Relaxed structures: F-43m ZnS(111)B on R-3m SrUO4(01-12)

4 cells of ZnS(111)B on 2 of SrUO4(01-12), with [1-10] along [20-2-1]; the film is strained by +2.8% and +0.1% in the plane and −0.9% along its normal. The learned potential PET-MAD placed the film on the substrate, for up to three pairs of terminations. DFT then relaxed up to 6 Å on each side of the interface, with the rest of the substrate held and the rest of the film rigid, and the same atoms of each slab alone.

The interface (48 O, 32 S, 12 Sr, 12 U and 32 Zn atoms), relaxed in r2SCAN+rVV10:
136
Lattice="3.9047 6.5825 0 -3.9047 6.5825 0 0 0 56" pbc="T T F"
O -1.801 3.246 6.974
O -1.801 9.829 6.974
O 0.012 5.77 7.075
O 0.012 12.352 7.075
Sr -1.921 7.286 7.756
Sr 1.984 7.286 7.756
U 0.004 4.01 7.897
U 0.004 10.593 7.897
O 0.07 2.137 8.523
O 0.07 8.72 8.523
O -1.976 4.958 8.76
O 1.929 4.958 8.76
O -0.022 4.31 10.143
O -0.022 10.893 10.143
O -1.943 7.073 10.319
O 1.962 7.073 10.319
Sr 0 1.925 11.022
U -1.953 5.233 11.009
U 1.951 5.233 11.009
Sr 0 8.508 11.022
O -1.959 3.386 11.69
O 1.946 3.386 11.69
O 0 6.086 11.903
O 0 12.669 11.903
O -1.952 5.555 13.296
O 1.952 5.555 13.296
O 0 1.671 13.512
O 0 8.254 13.512
U 0 6.399 14.188
Sr -1.952 9.691 14.188
Sr 1.952 9.691 14.188
U 0 12.982 14.188
O 0 4.545 14.864
O 0 11.128 14.864
O -1.952 7.244 15.08
O 1.952 7.244 15.08
O 0 0.13 16.474
O 0 6.713 16.474
O -1.952 9.412 16.689
O 1.952 9.412 16.689
Sr 0 4.266 17.365
U -1.952 7.558 17.365
U 1.952 7.558 17.365
Sr 0 10.849 17.365
O -1.952 5.703 18.041
O 1.952 5.703 18.041
O 0 1.82 18.257
O 0 8.402 18.257
O -1.95 7.869 19.661
O 1.953 7.869 19.661
O 0.004 3.996 19.865
O 0.004 10.576 19.852
U 0.003 8.717 20.521
U 0.003 2.155 20.563
Sr -1.958 5.461 20.553
Sr 1.965 5.461 20.553
O 0.003 6.875 21.245
O 0.003 0.33 21.288
O -1.941 9.62 21.416
O 1.951 9.62 21.416
O 0.006 2.516 22.809
O 0.006 9.016 22.761
O -1.975 5.215 23.058
O 1.994 5.215 23.058
U -1.887 9.929 23.648
U 1.903 9.929 23.649
Sr 0.008 6.668 23.834
Sr 0.008 0.071 23.956
O -1.927 8.17 24.394
O 1.942 8.17 24.394
O 0.013 4.21 24.593
O 0.012 10.659 24.552
Zn 0.021 4.346 26.44
S 0.024 0.073 27.158
S 0.023 6.591 27.204
S -1.905 3.369 27.314
S 1.949 3.37 27.311
Zn 0.022 8.835 27.969
Zn 0.023 2.14 28.139
Zn -2.041 5.623 28.087
Zn 2.088 5.623 28.086
S 0.025 8.883 30.32
S 0.025 2.297 30.434
S -1.931 5.606 30.4
S 1.982 5.606 30.4
Zn 0.026 4.53 31.121
Zn -1.912 7.819 31.134
Zn 1.963 7.819 31.134
Zn 0.026 11.097 31.125
S 0.025 4.543 33.457
S -1.927 7.835 33.457
S 1.978 7.835 33.457
S 0.025 11.126 33.457
Zn 0.026 0.174 34.202
Zn -1.927 3.465 34.202
Zn 1.978 3.465 34.202
Zn 0.026 6.756 34.202
S 0.025 0.155 36.531
S -1.927 3.446 36.531
S 1.978 3.446 36.531
S 0.025 6.738 36.531
Zn 0.026 2.368 37.276
Zn -1.927 5.659 37.276
Zn 1.978 5.659 37.276
Zn 0.026 8.95 37.276
S 0.025 2.349 39.605
S -1.927 5.64 39.605
S 1.978 5.641 39.605
S 0.025 8.932 39.605
Zn 0.026 4.562 40.349
Zn -1.927 7.853 40.349
Zn 1.978 7.853 40.349
Zn 0.026 11.145 40.349
S 0.025 4.543 42.678
S -1.927 7.835 42.678
S 1.978 7.835 42.678
S 0.025 11.126 42.678
Zn 0.026 0.174 43.423
Zn -1.927 3.465 43.423
Zn 1.978 3.465 43.423
Zn 0.026 6.756 43.423
S 0.028 0.198 45.743
S 1.978 3.481 45.746
S 0.024 6.78 45.744
S -1.927 3.485 45.755
Zn 1.979 5.703 46.445
Zn 0.039 2.404 46.543
Zn -1.926 5.715 46.535
Zn 0.012 8.987 46.545
S 1.979 5.73 48.825
S 0.123 2.374 48.867
S -1.927 5.879 48.854
S -0.077 8.955 48.868
Zn -0.091 4.599 48.956
Zn 1.975 8.079 48.952
Zn 0.145 11.177 48.958

The strained slab of F-43m ZnS(111)B alone (32 S and 32 Zn atoms), relaxed in r2SCAN+rVV10:
64
Lattice="3.9047 6.5825 0 -3.9047 6.5825 0 0 0 35.84" pbc="T T F"
Zn 0.045 4.489 6.693
S 0.048 0.09 7.368
S -1.825 3.429 7.449
S 1.917 3.43 7.448
S 0.048 6.625 7.464
Zn 0.045 8.916 8.069
Zn 0.047 2.138 8.336
Zn -2.044 5.681 8.32
Zn 2.139 5.682 8.319
S 0.049 8.922 10.445
S 0.05 2.326 10.629
S -1.904 5.626 10.623
S 2.004 5.626 10.622
Zn 0.05 4.55 11.319
Zn -1.881 7.852 11.317
Zn 1.981 7.852 11.317
Zn 0.05 11.117 11.319
S 0.054 4.565 13.648
S -1.899 7.856 13.648
S 2.006 7.856 13.648
S 0.054 11.147 13.648
Zn 0.054 0.195 14.393
Zn -1.898 3.486 14.393
Zn 2.006 3.486 14.393
Zn 0.054 6.778 14.393
S 0.054 0.177 16.722
S -1.899 3.468 16.722
S 2.006 3.468 16.722
S 0.054 6.759 16.722
Zn 0.054 2.389 17.466
Zn -1.898 5.681 17.466
Zn 2.006 5.681 17.466
Zn 0.054 8.972 17.466
S 0.054 2.371 19.795
S -1.899 5.662 19.795
S 2.006 5.662 19.795
S 0.054 8.953 19.795
Zn 0.054 4.583 20.54
Zn -1.898 7.875 20.54
Zn 2.006 7.875 20.54
Zn 0.054 11.166 20.54
S 0.054 4.565 22.869
S -1.899 7.856 22.869
S 2.006 7.856 22.869
S 0.054 11.147 22.869
Zn 0.054 0.195 23.614
Zn -1.898 3.486 23.614
Zn 2.006 3.486 23.614
Zn 0.054 6.778 23.614
S 0.057 0.219 25.934
S -1.899 3.507 25.945
S 2.006 3.502 25.937
S 0.052 6.802 25.935
Zn 2.007 5.725 26.636
Zn 0.067 2.426 26.734
Zn -1.898 5.737 26.726
Zn 0.04 9.008 26.736
S 2.007 5.752 29.016
S -1.899 5.901 29.045
S 0.152 2.396 29.058
Zn -0.062 4.621 29.146
Zn 2.004 8.101 29.143
S -0.049 8.977 29.059
Zn 0.174 11.199 29.149

The interface (48 O, 32 S, 12 Sr, 12 U and 32 Zn atoms), relaxed in r2SCAN+rVV10:
136
Lattice="3.9047 6.5825 0 -3.9047 6.5825 0 0 0 57.6" pbc="T T F"
O -1.801 3.246 7.079
O -1.801 9.829 7.079
O 0.012 5.77 7.18
O 0.012 12.352 7.18
Sr -1.921 7.286 7.861
Sr 1.984 7.286 7.861
U 0.004 4.01 8.001
U 0.004 10.593 8.001
O 0.07 2.137 8.627
O 0.07 8.72 8.627
O -1.976 4.958 8.864
O 1.929 4.958 8.864
O -0.022 4.31 10.247
O -0.022 10.893 10.247
O -1.943 7.073 10.424
O 1.962 7.073 10.424
Sr 0 1.925 11.127
U -1.953 5.233 11.113
U 1.951 5.233 11.113
Sr 0 8.508 11.127
O -1.959 3.386 11.794
O 1.946 3.386 11.794
O 0 6.086 12.008
O 0 12.669 12.008
O -1.952 5.555 13.401
O 1.952 5.555 13.401
O 0 1.671 13.617
O 0 8.254 13.617
U 0 6.399 14.293
Sr -1.952 9.691 14.293
Sr 1.952 9.691 14.293
U 0 12.982 14.293
O 0 4.545 14.969
O 0 11.128 14.969
O -1.952 7.244 15.185
O 1.952 7.244 15.185
O 0 0.13 16.578
O 0 6.713 16.578
O -1.952 9.412 16.794
O 1.952 9.412 16.794
Sr 0 4.266 17.47
U -1.952 7.558 17.47
U 1.952 7.558 17.47
Sr 0 10.849 17.47
O -1.952 5.703 18.146
O 1.952 5.703 18.146
O 0 1.82 18.362
O 0 8.402 18.362
O -1.972 7.883 19.77
O 1.97 7.898 19.78
O -0.02 10.64 19.892
O -0.038 3.977 20.053
U -0.007 8.774 20.579
U -0.003 2.113 20.669
Sr 1.925 5.475 20.704
Sr -1.971 5.441 20.776
O -0.008 0.29 21.369
O -0.025 7.02 21.483
O -1.761 9.586 21.628
O 1.587 9.58 21.702
O -0.066 2.551 22.771
O 1.841 5.279 23.186
O -1.962 5.268 23.32
U 1.777 3.418 23.829
Sr 3.846 6.626 23.948
U -1.894 3.412 24.052
Sr -0.052 6.608 24.099
O -0.073 10.295 24.137
O 1.864 8.111 24.291
O -1.966 8.162 24.27
O -0.021 4.16 24.714
O -2.023 3.589 26.313
S 2.032 4.016 26.664
S -0.06 0.78 26.754
S 0.03 7.305 26.86
Zn -0.263 3.105 27.176
Zn 0.224 9.618 27.235
Zn 1.966 6.199 27.527
Zn -1.995 6.84 27.672
S -0.056 3.145 29.594
S 0.038 9.705 29.642
S 1.953 6.372 29.827
S -1.977 6.414 29.88
Zn -1.968 8.712 30.444
Zn -0.004 5.301 30.481
Zn 1.953 8.633 30.464
Zn -0.02 11.864 30.494
S -0.01 5.354 32.805
S -1.962 8.646 32.805
S 1.943 8.646 32.805
S -0.01 11.937 32.805
Zn -0.01 0.985 33.549
Zn -1.962 4.276 33.549
Zn 1.943 4.276 33.549
Zn -0.01 7.567 33.549
S -0.01 0.966 35.878
S -1.962 4.257 35.878
S 1.943 4.257 35.878
S -0.01 7.548 35.878
Zn -0.01 3.179 36.623
Zn -1.962 6.47 36.623
Zn 1.943 6.47 36.623
Zn -0.01 9.761 36.623
S -0.01 3.16 38.952
S -1.962 6.451 38.952
S 1.943 6.451 38.952
S -0.01 9.743 38.952
Zn -0.01 5.373 39.697
Zn -1.962 8.664 39.697
Zn 1.943 8.664 39.697
Zn -0.01 11.955 39.697
S -0.01 5.354 42.026
S -1.962 8.646 42.026
S 1.943 8.646 42.026
S -0.01 11.937 42.026
Zn -0.01 0.985 42.771
Zn -1.962 4.276 42.771
Zn 1.943 4.276 42.771
Zn -0.01 7.567 42.771
S 0.05 0.975 45.112
S 1.944 4.304 45.061
S -1.96 4.365 45.108
S -0.068 7.556 45.11
Zn -0.017 3.219 45.727
Zn 1.944 6.537 45.729
Zn 0.002 9.799 45.722
Zn -1.962 6.508 46.198
S -0.018 3.225 48.039
S 1.946 6.57 48.041
S 0.003 9.811 48.034
Zn 1.942 8.774 48.234
S -1.963 6.524 48.622
Zn 0.264 5.304 49.092
Zn -1.956 8.988 49.101
Zn -0.266 11.89 49.09
S 1.953 4.333 50.517

The strained slab of F-43m ZnS(111)B alone (32 S and 32 Zn atoms), relaxed in r2SCAN+rVV10:
64
Lattice="3.9047 6.5825 0 -3.9047 6.5825 0 0 0 38.4" pbc="T T F"
S -0.04 0.914 7.221
S 1.941 4.282 7.204
S 0.018 7.496 7.222
Zn 0.421 2.915 8.13
Zn 1.941 6.448 8.076
Zn -1.964 6.906 8.121
Zn -0.443 9.498 8.131
S -0.024 3.176 10.39
S -1.961 6.435 10.394
S 1.943 6.458 10.422
S 0.006 9.759 10.389
Zn 0.011 5.394 11.14
Zn 1.943 8.654 11.139
Zn -0.029 11.976 11.14
Zn -1.961 8.671 11.16
S -0.005 5.396 13.472
S -1.957 8.688 13.472
S 1.947 8.688 13.472
S -0.005 11.979 13.472
Zn -0.005 1.027 14.217
Zn -1.957 4.318 14.217
Zn 1.948 4.318 14.217
Zn -0.005 7.609 14.217
S -0.005 1.008 16.546
S -1.957 4.299 16.546
S 1.947 4.299 16.546
S -0.005 7.59 16.546
Zn -0.005 3.221 17.291
Zn -1.957 6.512 17.291
Zn 1.948 6.512 17.291
Zn -0.005 9.803 17.291
S -0.005 3.202 19.62
S -1.957 6.493 19.62
S 1.947 6.494 19.62
S -0.005 9.785 19.62
Zn -0.005 5.415 20.365
Zn -1.957 8.706 20.365
Zn 1.948 8.706 20.365
Zn -0.005 11.997 20.365
S -0.005 5.396 22.694
S -1.957 8.688 22.694
S 1.947 8.688 22.694
S -0.005 11.979 22.694
Zn -0.005 1.027 23.439
Zn -1.957 4.318 23.439
Zn 1.948 4.318 23.439
Zn -0.005 7.609 23.439
S 1.949 4.346 25.729
S 0.055 1.017 25.78
S -1.955 4.407 25.775
S -0.063 7.598 25.778
Zn -0.012 3.261 26.395
Zn 1.949 6.579 26.396
Zn 0.007 9.841 26.39
Zn -1.957 6.55 26.866
S -0.013 3.267 28.707
S 1.951 6.612 28.709
S 0.008 9.853 28.702
Zn 1.947 8.816 28.902
S -1.958 6.566 29.29
Zn 0.268 5.346 29.76
Zn -1.951 9.03 29.769
Zn -0.261 11.932 29.758
S 1.958 4.375 31.185
